Relaxed structures: Zn(0001) on Ga2O3(010) (β-gallia structure)

The metal film is strained to fit the substrate, and the learned potential PET-MAD placed it. DFT then relaxed the substrate's upper half and the film's two nearest planes, with the rest of the film rigid.

The substrate's slab alone (48 Ga and 72 O atoms), relaxed in r2SCAN+rVV10:
120
Lattice="2.7359 -11.2608 0 10.8343 5.6304 0 0 0 28.0328" pbc="T T F"
O 1.766 -7.044 5.524
O 5.247 -6.209 5.501
O 9.691 -5.056 5.5
O 13.173 -4.218 5.524
O 0.398 -1.414 5.524
O 3.88 -0.578 5.501
O 8.323 0.575 5.5
O 11.805 1.412 5.524
O 6.191 -8.68 5.566
O 4.823 -3.049 5.566
O 8.747 -2.587 5.566
O 7.379 3.044 5.566
Ga 9.238 -6.752 5.843
Ga 3.448 -6.577 5.85
Ga 11.491 -4.686 5.849
Ga 5.703 -4.513 5.842
Ga 7.87 -1.121 5.843
Ga 2.08 -0.947 5.85
Ga 10.123 0.945 5.849
Ga 4.335 1.117 5.842
Ga 3.334 -9.616 7.02
Ga 1.966 -3.985 7.02
Ga 11.605 -1.646 7.02
Ga 10.237 3.984 7.02
Ga 6.022 -7.596 7.067
O 7.877 -6.928 7.073
O 7.062 -4.335 7.074
Ga 8.917 -3.667 7.068
Ga 4.654 -1.966 7.067
O 6.509 -1.298 7.073
O 5.694 1.295 7.074
Ga 7.549 1.963 7.068
O 4.016 -7.862 7.177
O 11.614 -6.031 7.186
O 3.324 -5.231 7.186
O 10.923 -3.4 7.177
O 2.648 -2.232 7.177
O 10.246 -0.401 7.186
O 1.956 0.399 7.186
O 9.555 2.23 7.177
O 2.425 -9.801 8.649
O 6.211 -8.763 8.649
Ga 8.857 -6.78 8.649
Ga 3.52 -6.505 8.649
O 5.509 -6.252 8.649
O 9.429 -5.008 8.649
Ga 11.418 -4.756 8.649
Ga 6.082 -4.481 8.649
O 1.057 -4.171 8.649
O 4.843 -3.133 8.649
O 8.727 -2.498 8.649
O 12.513 -1.46 8.649
Ga 7.489 -1.15 8.649
Ga 2.152 -0.875 8.649
O 4.141 -0.622 8.649
O 8.061 0.622 8.649
Ga 10.05 0.875 8.649
Ga 4.714 1.15 8.649
O 7.359 3.133 8.649
O 11.145 4.171 8.649
Ga 3.424 -9.602 10.142
Ga 5.997 -7.569 10.109
Ga 2.056 -3.972 10.142
Ga 8.941 -3.692 10.11
Ga 4.629 -1.939 10.109
Ga 11.516 -1.661 10.142
Ga 7.573 1.939 10.11
Ga 10.148 3.969 10.142
O 4.009 -7.829 10.19
O 7.834 -6.991 10.161
O 11.693 -5.901 10.191
O 3.244 -5.361 10.191
O 7.104 -4.271 10.161
O 10.928 -3.433 10.19
O 2.641 -2.199 10.19
O 6.466 -1.361 10.161
O 10.325 -0.27 10.191
O 1.877 0.269 10.191
O 5.736 1.36 10.161
O 9.56 2.198 10.19
O 6.197 -8.842 11.593
O 5.505 -6.208 11.609
O 9.433 -5.055 11.609
O 4.829 -3.212 11.593
O 8.741 -2.42 11.594
O 4.137 -0.577 11.609
O 8.065 0.575 11.61
O 7.373 3.21 11.594
O 2.464 -9.735 11.739
O 1.096 -4.104 11.739
O 12.473 -1.528 11.741
O 11.105 4.102 11.741
Ga 8.757 -6.803 11.786
Ga 3.494 -6.507 11.776
Ga 11.443 -4.757 11.776
Ga 6.18 -4.46 11.786
Ga 7.389 -1.172 11.786
Ga 2.127 -0.876 11.776
Ga 10.075 0.873 11.776
Ga 4.812 1.17 11.786
Ga 6.079 -7.494 12.923
Ga 8.858 -3.769 12.923
Ga 4.711 -1.863 12.923
Ga 7.49 1.861 12.923
Ga 3.833 -9.562 12.95
Ga 2.465 -3.932 12.95
Ga 11.103 -1.701 12.951
Ga 9.735 3.93 12.951
O 4.277 -7.859 13.281
O 7.757 -7.034 13.276
O 11.596 -5.872 13.257
O 3.343 -5.391 13.257
O 7.18 -4.227 13.276
O 10.659 -3.404 13.282
O 2.91 -2.229 13.281
O 6.389 -1.404 13.276
O 10.228 -0.241 13.257
O 1.975 0.24 13.257
O 5.812 1.404 13.276
O 9.291 2.227 13.282

The strained film alone (88 Zn atoms), relaxed in r2SCAN+rVV10:
88
Lattice="2.7359 -11.2608 0 10.8343 5.6304 0 0 0 28.0328" pbc="T T F"
Zn 3.424 -9.732 15.785
Zn 6.011 -8.964 15.785
Zn 8.597 -8.196 15.785
Zn 3.911 -7.172 15.785
Zn 6.498 -6.405 15.785
Zn 9.085 -5.637 15.785
Zn 1.812 -5.381 15.785
Zn 11.672 -4.869 15.785
Zn 4.399 -4.613 15.785
Zn 6.986 -3.845 15.785
Zn 9.572 -3.078 15.785
Zn 2.3 -2.822 15.785
Zn 12.159 -2.31 15.785
Zn 4.886 -2.054 15.785
Zn 7.473 -1.286 15.785
Zn 10.06 -0.518 15.785
Zn 2.787 -0.262 15.785
Zn 5.374 0.505 15.785
Zn 7.961 1.273 15.785
Zn 10.547 2.041 15.785
Zn 8.448 3.832 15.785
Zn 11.035 4.6 15.785
Zn 4.449 -8.608 18.071
Zn 7.035 -7.841 18.071
Zn 9.622 -7.073 18.071
Zn 2.35 -6.817 18.071
Zn 12.209 -6.305 18.071
Zn 4.936 -6.049 18.071
Zn 7.523 -5.281 18.071
Zn 10.11 -4.514 18.071
Zn 2.837 -4.258 18.071
Zn 12.696 -3.746 18.071
Zn 5.424 -3.49 18.071
Zn 8.01 -2.722 18.071
Zn 0.738 -2.466 18.071
Zn 10.597 -1.954 18.071
Zn 3.325 -1.699 18.071
Zn 5.911 -0.931 18.071
Zn 8.498 -0.163 18.071
Zn 1.225 0.093 18.071
Zn 11.085 0.605 18.071
Zn 3.812 0.861 18.071
Zn 6.399 1.628 18.071
Zn 8.985 2.396 18.071
Zn 3.42 -9.729 20.288
Zn 6.007 -8.961 20.288
Zn 8.594 -8.193 20.288
Zn 3.908 -7.17 20.288
Zn 6.495 -6.402 20.288
Zn 9.081 -5.634 20.288
Zn 1.809 -5.378 20.288
Zn 11.668 -4.866 20.288
Zn 4.395 -4.61 20.288
Zn 6.982 -3.843 20.288
Zn 9.569 -3.075 20.288
Zn 2.296 -2.819 20.288
Zn 12.155 -2.307 20.288
Zn 4.883 -2.051 20.288
Zn 7.47 -1.283 20.288
Zn 10.056 -0.516 20.288
Zn 2.784 -0.26 20.288
Zn 5.37 0.508 20.288
Zn 7.957 1.276 20.288
Zn 10.544 2.044 20.288
Zn 8.445 3.835 20.288
Zn 11.031 4.603 20.288
Zn 4.445 -8.62 22.658
Zn 7.032 -7.852 22.658
Zn 9.618 -7.084 22.658
Zn 2.346 -6.828 22.658
Zn 12.205 -6.317 22.658
Zn 4.933 -6.061 22.658
Zn 7.519 -5.293 22.658
Zn 10.106 -4.525 22.658
Zn 2.833 -4.269 22.658
Zn 12.693 -3.757 22.658
Zn 5.42 -3.501 22.658
Zn 8.007 -2.734 22.658
Zn 0.734 -2.478 22.658
Zn 10.593 -1.966 22.658
Zn 3.321 -1.71 22.658
Zn 5.908 -0.942 22.658
Zn 8.494 -0.174 22.658
Zn 1.222 0.082 22.658
Zn 11.081 0.593 22.658
Zn 3.808 0.849 22.658
Zn 6.395 1.617 22.658
Zn 8.982 2.385 22.658
